Relaxed structures from a DFT study of an O vacancy in a stack of amorphous Al2O3 between Mo(110) electrodes with 6.2 more O per nm²

They can include metastable forms and reference structures, such as a clean host or a free molecule. Learned potentials proposed many of the starting structures, and made any amorphous part.

A periodic cell (Al66Mo80O112), relaxed in HSE06:
258
Lattice="10.3305 0 0 -0.961 10.8722 0 -0.2995 -0.2662 28.168" pbc="T T T"
Mo 1.624 2.449 0.043
Mo 6.518 3.812 0.018
Mo 0.98 7.791 0.029
Mo 6.914 1.146 0.146
Mo 4.263 1.677 0.129
Mo 9.411 2.951 0.056
Mo 1.048 5.282 0.133
Mo 8.82 5.838 0.061
Mo 3.462 9.912 0.101
Mo 0.837 10.616 0.143
Mo 3.613 7.239 0.216
Mo 2.961 0.708 2.218
Mo 7.949 2.014 2.23
Mo 2.698 3.425 2.184
Mo 7.703 4.798 2.208
Mo 5.077 5.422 2.248
Mo 2.442 6.129 2.227
Mo 7.465 7.52 2.196
Mo 4.846 8.164 2.217
Mo -0.43 9.57 2.153
Mo 7.278 10.17 2.157
Mo 0.306 1.395 2.272
Mo 5.331 2.728 2.257
Mo 0.008 4.075 2.262
Mo -0.209 6.885 2.253
Mo 2.16 8.866 2.292
Mo 4.627 10.816 2.265
Mo 9.415 0.372 4.418
Mo 1.503 2.402 4.449
Mo 3.907 4.439 4.433
Mo 6.3 6.489 4.421
Mo 1.007 7.853 4.41
Mo 8.675 8.547 4.449
Mo 6.821 1.048 4.47
Mo 4.154 1.71 4.471
Mo 9.181 3.117 4.46
Mo 6.551 3.737 4.461
Mo 1.246 5.154 4.462
Mo 8.926 5.806 4.473
Mo 3.653 7.165 4.457
Mo 6.056 9.212 4.464
Mo 3.438 9.872 4.463
Mo 0.759 10.552 4.462
Mo 2.695 3.405 6.645
Mo 5.073 5.421 6.624
Mo 2.431 6.113 6.644
Mo 7.488 7.551 6.607
Mo -0.448 9.56 6.605
Mo 2.975 0.666 6.704
Mo 0.292 1.41 6.654
Mo 7.984 2.02 6.697
Mo 5.38 2.682 6.68
Mo 0.025 4.096 6.699
Mo 7.707 4.798 6.675
Mo -0.241 6.846 6.714
Mo 4.865 8.129 6.693
Mo 2.208 8.822 6.714
Mo 7.238 10.234 6.721
Mo 4.661 10.796 6.779
Mo 8.806 5.94 8.737
Mo 9.681 0.478 8.839
Mo 4.196 1.621 8.843
Mo 3.895 4.258 8.831
Mo 1.33 5.122 8.836
Mo 6.113 6.236 8.772
Mo 0.971 7.977 8.784
Mo 0.875 10.548 8.845
Mo 1.578 2.362 8.874
Mo 9.211 3.324 8.88
Mo 6.626 3.569 8.905
Mo 6.019 8.787 8.924
Mo 8.712 8.786 8.883
Mo 3.543 9.7 8.945
Mo 3.56 7.106 9.037
Mo 6.834 1.14 9.136
O 7.492 7.38 10.008
O -0.318 4.975 10.088
O 7.23 10.242 10.088
O 5.001 0.34 10.236
O 2.621 1.109 10.174
O -0.058 2.151 10.238
O 2.294 3.85 10.224
O 4.586 5.692 10.206
O 1.708 6.664 10.201
O 4.507 8.48 10.503
O 6.478 4.156 10.943
O 7.299 1.414 11.411
Al 0.219 6.517 11.357
Al 3.695 0.339 11.57
Al 8.186 -0.077 11.837
Al 2.719 3.22 11.788
Al 5.261 5.143 11.792
Al 7.583 7.223 11.782
Al -0.094 2.143 12.016
Al 7.289 3.039 12.023
O 3.98 2.033 12.129
O 8.905 6.172 12.126
O 0.436 8.173 12.116
O 9.884 0.416 12.223
O 5.901 6.774 12.265
O 8.008 8.88 12.298
Al 4.591 8.133 12.385
O 1.291 10.438 12.35
O 8.976 3.32 12.505
Al -0.4 9.763 12.468
O 3.664 4.573 12.601
O 3.683 9.892 12.619
O 0.87 5.464 12.666
O 3.054 7.288 12.725
Al 2 8.809 12.824
O 1.392 2.711 12.851
O 6.08 3.763 13.316
Al 9.545 4.861 13.339
Al 2.46 5.746 13.362
O 6.563 10.5 13.535
Al 4.673 2.634 13.623
Al 7.745 9.273 14.05
Al 4.78 10.421 14.079
O 5.053 8.553 14.156
O 5.58 1.323 14.277
O -0.841 9.585 14.272
O 8.15 5.309 14.422
O 1.743 8.669 14.55
Al 1.703 3.199 14.733
O 3.362 2.481 14.823
O 0.046 4.026 14.769
Al 6.784 4.254 14.936
O 2.222 5.065 14.993
O 7.401 7.892 15.041
O 7.976 2.977 15.449
O -0.18 6.942 15.424
Al 0.163 8.719 15.484
Al 8.415 6.554 15.595
O 3.737 10.489 15.622
O 5.876 5.762 15.659
Al 5.624 7.672 15.66
Al 4.622 1.507 15.916
Al 2.852 9.026 15.884
O 5.538 3.239 16.138
Al 0.816 5.585 16.107
O 0.981 2.324 16.222
Al 9.598 3.158 16.248
O 3.906 7.695 16.348
O 1.38 9.291 16.81
Al 7.108 2.473 16.934
O 6.345 9.131 16.993
O 9.233 9.112 17.003
O -0.439 4.721 17.123
Al 5.594 4.902 17.252
O 8.092 6.648 17.314
O 1.735 6.392 17.441
O 3.497 1.385 17.453
O 8.834 2.119 17.604
Al 1.751 1.725 17.674
Al 7.779 8.356 17.674
O 7.139 4.168 17.773
Al 3.59 6.682 17.775
Al 5.723 10.64 17.795
O 3.88 4.801 17.927
Al 0.223 9.579 18.034
O 5.445 6.612 18.101
Al 8.683 5.232 18.476
O 1.173 0.338 18.631
O 4.242 9.972 18.561
Al 4.188 0.51 18.841
O 1.7 2.986 18.948
Al 1.144 6.831 19.071
O 7.582 0.353 19.293
Al 8.503 1.957 19.331
Al 2.983 4.17 19.271
O 2.992 7.595 19.266
O -0.514 6.376 19.473
O 7.591 8.189 19.477
O 0.342 8.563 19.451
Al 6.288 6.853 19.616
O 9.284 3.797 19.711
O 7.468 5.632 19.883
O 2.203 10.353 19.875
O 5.132 1.385 19.961
O 2.071 5.503 20.037
Al 3.427 9.117 20.134
Al 0.457 3.056 20.209
O 7.191 2.743 20.31
O -0.345 1.444 20.36
Al 9.183 7.871 20.38
Al 1.53 -0.154 20.476
O 3.815 3.515 20.676
Al 6.501 0.405 20.775
O 4.957 6.644 20.763
Al 7.764 4.303 20.948
Al 5.481 2.814 21.039
Al 3.183 6.567 20.977
O 4.771 9.662 21.162
O -0.832 9.818 21.294
O 2.627 8.108 21.691
O 2.042 0.79 21.831
O 1.114 3.541 21.813
Al 9.501 0.493 21.855
O 6.129 4.395 21.866
O 6.928 10.571 21.94
O 6.036 1.531 22.207
Al 2.906 3.796 22.225
O 9.06 7.532 22.187
O 8.886 4.716 22.306
O 3.453 5.488 22.414
O 8.906 2.119 22.497
Al 5.32 5.907 22.45
Al 5.866 9.218 22.489
O 6.222 7.504 22.738
Al -0.352 3.461 22.848
Al -0.985 9.16 23.134
Al 3.003 0.885 23.247
Al 7.351 1.953 23.253
O 3.653 2.591 23.272
Al 8.921 6.146 23.312
Al 2.21 8.532 23.354
O -0.103 0.132 23.483
O 2.835 10.167 23.702
O 0.509 8.554 23.882
O 5.373 9.275 24.21
O 7.023 3.316 24.334
O 0.019 5.791 24.329
O 5.128 5.833 24.34
O 7.934 9.007 24.342
O 0.15 3.029 24.437
O 7.596 6.15 24.461
O 7.375 0.873 24.642
O 2.509 7.296 24.618
Al 6.626 7.721 24.586
Al 0.468 1.256 24.765
O 2.197 1.304 24.789
O 2.564 4.325 24.921
Al 4.127 10.291 24.982
Al 6.448 4.821 25.112
Al 3.486 5.863 25.077
Al 3.516 2.665 25.209
Al 0.689 7.27 25.243
O 4.83 1.164 25.304
Al 7.498 10.508 25.274
Al 0.819 4.458 25.396
Al 6.295 2.152 25.538
O 5.124 3.577 25.896
O 9.886 0.426 26.008
O 1.195 5.985 26.497
O 6.591 7.759 26.481
O -0.369 8.087 26.501
O 4.144 9.504 26.541
O 4.074 5.919 26.784
O 0.337 3.489 26.895
O 7.05 5.014 26.858
O 7.328 2.325 26.971
O 2.949 2.639 27.001
O 6.765 10.427 26.954
Mo 8.397 7.925 27.919
Mo 5.885 6.401 27.995
Mo 5.68 8.946 28.006
Mo 9.375 0.292 28.088
Mo 3.85 4.261 28.13
